Relaxed structures: R-3c InF3(10-14) on I-42d CuGaS2(110)

2 cells of InF3(10-14) on 2 of CuGaS2(110), with [20-2-1] along [1-10]; the film is strained by +2.9% and −2.2% in the plane and −0.9% along its normal. The learned potential PET-MAD placed the film on the substrate, for up to three pairs of terminations. DFT then relaxed up to 6 Å on each side of the interface, with the rest of the substrate held and the rest of the film rigid, and the same atoms of each slab alone.

The interface (24 Cu, 84 F, 24 Ga, 28 In and 48 S atoms), relaxed in r2SCAN+rVV10:
208
Lattice="4.3727 6.0972 0 -8.5019 6.0972 0 0 0 56" pbc="T T F"
S -3.189 2.337 7.199
S -5.254 8.434 7.199
S -7.486 5.406 7.523
S -1.048 5.406 7.523
Ga -5.573 6.471 8.044
Ga 0.864 6.471 8.044
Cu -1.369 3.237 8.052
Cu -3.434 9.334 8.052
Cu -6.149 8.968 9.22
Cu 0.289 8.968 9.22
S 0.088 2.283 9.431
S -4.242 5.25 9.398
S 2.195 5.25 9.398
Ga -2.126 6.092 9.396
Ga 4.312 6.092 9.396
S -1.976 8.38 9.431
S -3.174 2.287 11.265
Ga -1.013 3.061 11.275
S -7.455 5.346 11.282
S -1.018 5.346 11.282
Cu -5.294 6.093 11.26
Cu 1.143 6.093 11.26
S -5.239 8.384 11.265
Ga -3.078 9.158 11.275
S -4.22 5.337 13.149
S 2.218 5.337 13.149
Cu 0 0 13.151
S 0.029 2.285 13.153
Ga -4.251 3.049 13.151
Ga 2.186 3.049 13.151
Cu -2.065 6.097 13.151
S -2.035 8.382 13.153
S -3.187 2.288 15.028
Cu -1.032 3.049 15.027
S -1.003 5.334 15.025
Ga -5.283 6.097 15.027
Ga 1.154 6.097 15.027
S -5.252 8.385 15.028
Cu -3.097 9.146 15.027
S -3.067 11.431 15.025
Ga 0 0 16.902
S 0.031 2.288 16.901
Cu -4.251 3.049 16.902
Cu 2.186 3.049 16.902
S -4.221 5.334 16.904
S 2.216 5.334 16.904
Ga -2.065 6.097 16.902
S -2.033 8.385 16.901
Ga -1.032 3.049 18.778
S -7.438 5.337 18.78
S -1.001 5.337 18.78
Cu -5.283 6.097 18.778
Cu 1.154 6.097 18.778
S -5.254 8.382 18.776
S 1.183 8.382 18.776
Ga -3.097 9.146 18.778
Cu 0 0 20.654
S 0.029 2.285 20.656
Ga -4.251 3.049 20.654
Ga 2.186 3.049 20.654
S -4.22 5.337 20.652
S 2.218 5.337 20.652
Cu -2.065 6.097 20.654
S -2.035 8.382 20.656
S -3.187 2.288 22.531
Cu -1.032 3.049 22.53
S -1.003 5.334 22.528
Ga -5.283 6.097 22.53
Ga 1.154 6.097 22.53
S -5.252 8.385 22.531
Cu -3.097 9.146 22.53
S -3.067 11.431 22.528
Ga 0.009 0.015 24.41
S -0.017 2.297 24.439
Cu 2.122 3.062 24.358
S -4.223 5.305 24.4
S 2.229 5.336 24.382
Ga -2.078 6.077 24.396
S -2.005 8.37 24.39
Cu 0.164 9.107 24.467
S -0.955 5.339 26.231
Cu -5.283 6.126 26.239
Cu 1.153 6.157 26.185
S -5.293 8.387 26.206
Ga -3.18 9.169 26.173
S -7.421 5.335 26.283
S -3.171 2.307 26.418
Ga -0.996 3.066 26.383
Cu 4.181 6.007 27.967
Cu -2.038 6.138 28.002
Ga -4.383 3.225 28.12
S 2.032 5.306 28.081
S -4.174 5.445 28.113
S -2.124 8.4 28.055
Ga -6.229 9.171 28.145
S 0.163 2.149 28.161
F -5.301 8.133 29.396
F -1.227 4.778 29.459
F -0.118 8.856 29.916
F -4.411 11.702 30.026
F -2.082 1.925 30.331
F -6.304 5.046 30.443
In -4.586 6.23 30.439
In -0.437 3.19 30.488
In 2.12 5.954 30.561
In -2.232 9.128 30.585
F 1.508 3.93 30.686
F -2.73 7.125 30.715
F -3.676 4.696 31.549
F 0.276 6.441 31.494
F -4.038 9.459 31.545
F 0.49 1.618 31.556
F -5.254 7.032 32.196
F -0.962 3.946 32.324
F -1.325 8.867 32.406
F 2.822 5.798 32.496
F -3.043 2.248 33.311
F -7.293 5.272 33.295
In -0.408 7.243 33.322
In -6.978 7.311 33.327
F 2.008 3.206 33.41
In -2.717 4.288 33.355
F -2.235 6.291 33.385
In -4.69 10.301 33.353
F -0.259 1.526 34.309
F -4.522 4.61 34.288
F 0.445 5.648 34.302
F -3.792 8.7 34.293
F -1.726 3.919 35.154
F 3.19 5.03 35.154
F -5.976 6.968 35.154
F -1.061 8.079 35.154
In -0.807 2.33 36.128
F 0.973 3.367 36.124
In -5.058 5.378 36.128
In 1.381 5.381 36.129
F -3.278 6.415 36.124
F 1.78 7.398 36.134
In -2.87 8.43 36.129
F -2.471 10.447 36.134
F 0.112 0.74 37.104
F -4.139 3.788 37.104
F -0.431 5.738 37.098
F -4.682 8.787 37.098
F -1.389 3.134 37.964
F 2.319 5.072 37.963
F -5.64 6.183 37.964
F -1.932 8.12 37.963
F 1.453 2.453 38.943
In -3.198 3.485 38.939
F -2.798 5.502 38.943
In -7.449 6.533 38.939
In -1.013 6.53 38.937
F 0.767 7.568 38.934
In -5.264 9.579 38.937
F -3.484 10.616 38.934
F -0.759 0.793 39.907
F -5.01 3.841 39.907
F -0.095 4.941 39.913
F -4.346 7.989 39.913
F -2.259 3.175 40.773
F 2.656 4.286 40.773
F -6.51 6.224 40.773
F -1.595 7.335 40.773
In -1.341 1.585 41.747
F 0.44 2.623 41.743
In -5.592 4.634 41.747
In 0.847 4.637 41.748
F -3.811 5.671 41.743
In -3.404 7.686 41.748
F 1.246 6.654 41.753
F -3.004 9.702 41.753
F -0.965 4.994 42.717
F 3.95 6.093 42.723
F -5.216 8.042 42.717
F -0.301 9.142 42.723
F -1.903 2.362 43.596
F 1.752 4.347 43.601
F -6.154 5.411 43.596
F -2.499 7.395 43.601
F 0.921 1.733 44.518
In -3.694 2.756 44.544
F -3.33 4.782 44.518
In -7.945 5.805 44.544
In -1.544 5.825 44.544
F 0.252 6.83 44.515
In -5.795 8.873 44.544
F -3.999 9.879 44.515
F -0.723 4.185 45.503
F 3.112 6.071 45.499
F -4.973 7.234 45.503
F -1.139 9.12 45.499
F -2.794 2.413 46.423
F 2.081 3.536 46.414
F -7.045 5.462 46.423
F -2.17 6.585 46.414
F -0.057 1.846 47.199
F -4.308 4.894 47.199
F 0.657 5.952 47.167
F -3.594 9.001 47.167
In 0.268 3.919 47.315
In 2.522 6.906 47.307
In -3.983 6.967 47.315
In -1.729 9.954 47.307
F -0.996 3.907 48.787
F 2.869 5.698 48.787
F -5.247 6.956 48.787
F -1.382 8.747 48.787

The strained slab of R-3c InF3(10-14) alone (84 F and 28 In atoms), relaxed in r2SCAN+rVV10:
112
Lattice="4.3727 6.0972 0 -8.5019 6.0972 0 0 0 33.6" pbc="T T F"
F -1.078 3.682 6.831
F -1.517 8.601 6.819
F 3.449 6.7 7.601
F -4.471 7.75 7.607
F 1.246 4.157 8.33
F -6.166 4.845 8.333
In -0.534 2.743 8.427
In -2.566 8.8 8.425
In -4.546 6.018 8.671
In 1.838 6.069 8.671
F -2.487 2.031 8.915
F -2.607 6.719 8.903
F 0.756 1.54 9.492
F -4.116 9.642 9.493
F -3.714 4.371 9.571
F 0.01 6.33 9.566
F -0.936 3.747 10.249
F -1.485 8.739 10.246
F 2.908 5.783 10.403
F -5.15 6.945 10.404
F 2.031 3.238 11.374
In -2.662 4.117 11.351
F -7.279 5.298 11.365
In -0.569 7.234 11.353
In -6.93 7.333 11.391
In -4.656 10.319 11.393
F -2.303 6.142 11.505
F 1.234 8.222 11.507
F -0.241 1.556 12.318
F -4.46 4.558 12.348
F 0.427 5.672 12.349
F -3.77 8.706 12.319
F -1.719 3.911 13.196
F 3.196 5.022 13.197
F -5.971 6.96 13.196
F -1.055 8.071 13.197
In -0.801 2.322 14.17
F 0.979 3.359 14.166
In -5.052 5.37 14.17
In 1.387 5.373 14.171
F -3.272 6.407 14.166
F 1.786 7.39 14.176
In -2.864 8.422 14.171
F -2.465 10.439 14.176
F 0.117 0.732 15.146
F -4.133 3.78 15.146
F -0.425 5.73 15.14
F -4.676 8.779 15.14
F -1.383 3.126 16.006
F 2.325 5.064 16.006
F -5.634 6.175 16.006
F -1.926 8.112 16.006
F 1.459 2.445 16.985
In -3.192 3.477 16.981
F -2.792 5.494 16.985
In -7.443 6.525 16.981
In -1.007 6.522 16.98
F 0.773 7.56 16.976
In -5.258 9.571 16.98
F -3.478 10.608 16.976
F -0.753 0.785 17.95
F -5.004 3.833 17.95
F -0.089 4.933 17.956
F -4.34 7.981 17.956
F -2.253 3.167 18.815
F 2.662 4.278 18.816
F -6.504 6.216 18.815
F -1.589 7.327 18.816
In -1.335 1.577 19.789
F 0.446 2.615 19.785
In -5.586 4.626 19.789
In 0.853 4.629 19.79
F -3.805 5.663 19.785
F 1.252 6.646 19.795
In -3.398 7.678 19.79
F -2.998 9.694 19.795
F -0.959 4.986 20.759
F 3.956 6.085 20.765
F -5.21 8.034 20.759
F -0.295 9.133 20.765
F -1.897 2.354 21.639
F 1.757 4.339 21.643
F -6.148 5.403 21.639
F -2.494 7.387 21.643
F 0.927 1.725 22.56
In -3.688 2.748 22.586
F -3.324 4.774 22.56
In -7.939 5.797 22.586
In -1.538 5.817 22.586
F 0.258 6.822 22.557
In -5.789 8.865 22.586
F -3.993 9.871 22.557
F -0.717 4.177 23.545
F 3.118 6.063 23.541
F -4.968 7.226 23.545
F -1.133 9.112 23.541
F -2.788 2.405 24.465
F 2.087 3.528 24.456
F -7.039 5.454 24.465
F -2.164 6.577 24.456
F -0.051 1.838 25.242
F -4.302 4.886 25.242
F 0.663 5.944 25.209
F -3.588 8.992 25.209
In 2.528 6.898 25.349
In -1.723 9.946 25.349
In 0.274 3.911 25.357
In -3.977 6.959 25.357
F -0.99 3.899 26.829
F 2.875 5.69 26.829
F -5.241 6.948 26.829
F -1.376 8.739 26.829
